Relaxed structures: MnB

In MnB, one Mn atom in 16 was replaced by Ti, V or Ni. All runs used one cell of 32 atoms, in which the atoms and the lattice relaxed.

Ti substituting for Mn in MnB (I41/amd), 1 in 16, spin-polarized, relaxed in r2SCAN:
32
Lattice="-5.9506 -0.0002 -0.0002 0.0002 5.9216 0 1.4874 1.4805 -7.7031" pbc="T T T"
Mn -2.975 1.482 -6.919
Mn -0.001 1.469 -6.89
Mn -2.974 4.439 -6.915
Mn -0.002 4.452 -6.885
B -4.438 2.961 -6.319
B -1.513 2.96 -6.321
B -4.448 5.921 -6.315
B -1.503 5.922 -6.317
B -4.417 1.46 -5.288
B -1.534 1.459 -5.288
B -4.417 4.462 -5.286
B -1.534 4.463 -5.289
Mn -2.974 2.961 -4.654
Mn 0 5.922 -4.68
Ti -0.001 2.96 -4.616
Mn -2.976 5.922 -4.649
Mn -4.456 1.482 -3.032
Mn -1.494 1.482 -3.028
Mn -4.457 4.439 -3.027
Mn -1.493 4.44 -3.035
B 0 5.921 -2.462
B -2.974 2.961 -2.444
B -2.975 5.921 -2.442
B 0 2.96 -2.339
B -4.452 2.957 -1.385
B -1.498 2.961 -1.377
B -4.466 5.925 -1.407
B -1.485 5.921 -1.4
Mn -2.969 1.477 -0.815
Mn -0.007 1.471 -0.806
Mn -2.969 4.445 -0.817
Mn -0.006 4.45 -0.808

Ti substituting for Mn in MnB (I41/amd), 1 in 16, spin-polarized, relaxed in PBEsol:
32
Lattice="-5.8759 0 0.0001 0 5.8199 -0.0003 1.4691 1.4554 -7.5902" pbc="T T T"
Mn -2.935 1.44 -6.798
Mn -0.002 1.462 -6.765
Mn -2.938 4.381 -6.796
Mn -0.001 4.359 -6.762
B -4.377 2.909 -6.248
B -1.5 2.911 -6.248
B -4.411 5.821 -6.235
B -1.465 5.82 -6.236
B -4.361 1.431 -5.199
B -1.514 1.431 -5.2
B -4.361 4.39 -5.201
B -1.515 4.389 -5.201
Mn -2.937 2.908 -4.639
Mn -2.937 5.822 -4.6
Mn 0 5.823 -4.624
Ti 0 2.911 -4.539
Mn -4.412 1.466 -2.97
Mn -1.465 1.465 -2.97
Mn -4.409 4.353 -2.976
Mn -1.466 4.354 -2.965
B -2.937 2.91 -2.421
B -2.937 5.82 -2.418
B -0.001 5.819 -2.432
B -0.002 2.91 -2.294
B -4.39 2.906 -1.353
B -4.411 5.825 -1.385
B -1.464 5.82 -1.374
B -1.486 2.91 -1.341
Mn -2.936 1.445 -0.82
Mn -0.002 1.438 -0.812
Mn -2.946 4.374 -0.816
Mn 0.009 4.382 -0.808

V substituting for Mn in MnB (I41/amd), 1 in 16, spin-polarized, relaxed in r2SCAN:
32
Lattice="-5.9309 -0.0003 0.0001 0.0003 5.9139 0 1.4829 1.4786 -7.6915" pbc="T T T"
Mn -2.966 1.482 -6.893
Mn 0.001 1.466 -6.888
Mn -2.965 4.432 -6.891
Mn 0 4.449 -6.886
B -4.443 2.957 -6.293
B -1.488 2.956 -6.294
B -4.436 5.914 -6.298
B -1.494 5.915 -6.299
B -4.431 1.472 -5.264
B -1.499 1.472 -5.263
B -4.432 4.441 -5.262
B -1.5 4.442 -5.264
Mn 0.001 5.913 -4.668
Mn -2.965 2.957 -4.643
V 0 2.957 -4.647
Mn -2.966 5.914 -4.643
Mn -4.449 1.482 -3.033
Mn -1.481 1.481 -3.029
Mn -4.449 4.432 -3.03
Mn -1.481 4.433 -3.035
B 0.001 5.914 -2.453
B -2.965 2.957 -2.44
B 0.001 2.958 -2.388
B -2.966 5.913 -2.438
B -4.442 2.954 -1.389
B -1.488 2.958 -1.389
B -4.448 5.916 -1.401
B -1.482 5.913 -1.401
Mn -2.961 1.478 -0.81
Mn -0.005 1.474 -0.807
Mn -2.96 4.436 -0.813
Mn -0.004 4.44 -0.81

V substituting for Mn in MnB (I41/amd), 1 in 16, spin-polarized, relaxed in PBEsol:
32
Lattice="-5.8515 0.0001 -0.0001 -0.0001 5.8132 0 1.4627 1.4533 -7.5654" pbc="T T T"
Mn -2.925 1.447 -6.765
Mn -2.926 4.366 -6.762
Mn -0.001 1.457 -6.745
Mn -0.001 4.356 -6.742
B -4.374 2.906 -6.213
B -1.478 2.907 -6.215
B -4.39 5.814 -6.207
B -1.462 5.813 -6.209
B -4.363 1.44 -5.169
B -1.488 1.44 -5.17
B -4.363 4.373 -5.17
B -1.488 4.373 -5.17
Mn -2.924 2.904 -4.612
V -0.001 2.905 -4.553
Mn -2.925 5.815 -4.585
Mn 0 5.816 -4.606
Mn -4.395 1.472 -2.966
Mn -1.457 1.471 -2.966
Mn -4.395 4.341 -2.969
Mn -1.457 4.342 -2.965
B -2.925 2.907 -2.408
B -2.926 5.813 -2.416
B -0.001 5.813 -2.425
B -0.001 2.907 -2.334
B -4.391 5.818 -1.381
B -1.46 5.812 -1.375
B -4.378 2.902 -1.348
B -1.473 2.908 -1.341
Mn -2.922 1.444 -0.822
Mn -0.004 1.442 -0.814
Mn -2.932 4.37 -0.817
Mn 0.006 4.372 -0.809

Ni substituting for Mn in MnB (I41/amd), 1 in 16, spin-polarized, relaxed in r2SCAN:
32
Lattice="-5.9198 0.0003 -0.0005 -0.0003 5.929 0.0002 1.4793 1.482 -7.6253" pbc="T T T"
Mn -2.961 1.49 -6.822
Mn 0.001 1.485 -6.814
Mn -2.961 4.44 -6.819
Mn -0.001 4.443 -6.811
B -4.445 2.964 -6.24
B -1.477 2.964 -6.241
B -4.444 5.929 -6.232
B -1.477 5.93 -6.233
B -4.438 1.475 -5.205
B -1.483 1.475 -5.204
B -4.439 4.454 -5.202
B -1.482 4.455 -5.205
Mn -2.961 2.965 -4.605
Ni 0 2.963 -4.616
Mn -2.961 5.929 -4.611
Mn 0 5.929 -4.614
Mn -4.439 1.481 -3.019
Mn -1.482 1.48 -3.014
Mn -4.438 4.449 -3.011
Mn -1.482 4.449 -3.021
B -2.96 2.967 -2.431
B 0 2.967 -2.417
B -2.96 5.927 -2.428
B 0 5.927 -2.438
B -4.441 2.965 -1.384
B -1.479 2.967 -1.382
B -4.442 5.928 -1.39
B -1.479 5.927 -1.387
Mn -2.956 1.485 -0.811
Mn -0.004 1.483 -0.805
Mn -2.958 4.444 -0.803
Mn -0.003 4.446 -0.797

Ni substituting for Mn in MnB (I41/amd), 1 in 16, spin-polarized, relaxed in PBEsol:
32
Lattice="-5.8468 0.0002 0 -0.0002 5.8361 -0.0001 1.4617 1.4591 -7.511" pbc="T T T"
Mn -2.924 1.466 -6.697
Mn 0 1.464 -6.699
Mn -2.925 4.371 -6.696
Mn 0.003 4.372 -6.696
B -4.384 2.918 -6.162
B -1.462 2.919 -6.163
B -4.384 5.837 -6.154
B -1.462 5.836 -6.155
B -4.381 1.458 -5.111
B -1.467 1.458 -5.114
B -4.381 4.379 -5.112
B -1.466 4.379 -5.11
Mn -2.923 2.919 -4.563
Mn -2.922 5.836 -4.574
Mn -0.001 5.837 -4.562
Ni -0.002 2.917 -4.544
Mn -4.377 1.45 -2.945
Mn -1.471 1.45 -2.943
Mn -4.377 4.386 -2.947
Mn -1.471 4.387 -2.941
B -2.923 2.917 -2.408
B 0 2.917 -2.394
B -2.924 5.837 -2.396
B 0 5.837 -2.399
B -4.387 2.914 -1.363
B -1.46 2.918 -1.362
B -4.387 5.84 -1.357
B -1.461 5.835 -1.357
Mn -2.922 1.464 -0.814
Mn -0.002 1.463 -0.817
Mn -2.929 4.372 -0.809
Mn 0.005 4.373 -0.81
